Monoclinic AgTe2O5 from first principles

This crystal was derived from AgSe2O5 (C2/c; itself a constructed crystal) by replacing Se by Te.

Method
The geometry is from r2SCAN+D3(BJ) (VASP, 520 eV cutoff) under symmetry constraints.

Computing times, on virtual CPUs of a shared Intel Xeon server
Method | k-points | One run
r2SCAN+D3(BJ) (VASP) | 6×6×5 | not given
r2SCAN+D3(BJ) (GPAW) | 6×6×5 | 17 min on 8 CPUs
TM (VASP) | 6×6×5 | not given
HSE06+D3(BJ) (VASP) | 4×4×3 | not given
One run is the wall time to compute the 16-atom cell from scratch, at fixed geometry with those k-points, plus any analysis of its bands, orbitals and charges, which differs between methods.

The density of states is a broadened average over interpolated bands, and can be 20% or more from the value at the Fermi level itself.

Structure
The crystal is monoclinic (C2/c). Its primitive cell in extended XYZ format, in Å:
16
Lattice="6.8106 0.1975 -0.281 4.5779 5.0464 -0.281 -2.6331 -1.2124 7.2529" pbc="T T T"
O 4.828 2.771 1.532
O 3.928 1.26 5.159
O 7.413 2.006 0.695
O 1.343 2.026 5.996
O 3.729 0.309 2.37
O 5.027 3.722 4.321
O 6.64 1.421 3.338
O 2.115 2.61 3.353
O 2.042 -0.696 6.98
O 6.714 4.727 -0.289
Te 6.68 2.908 2.155
Te 2.076 1.124 4.536
Te 3.52 1.453 0.91
Te 5.235 2.579 5.781
Ag 0 0 0
Ag -1.317 -0.606 3.626

Properties
Property | r2SCAN+D3(BJ)
Formation energy (eV/atom) | −0.908
Volume per atom (Å³) | 14.90
Density of states within 0.4 eV of E_F (states/eV per atom) | 0.24

It has no band gap in r2SCAN+D3(BJ), and the states at the Fermi level are mainly Ag d and O p.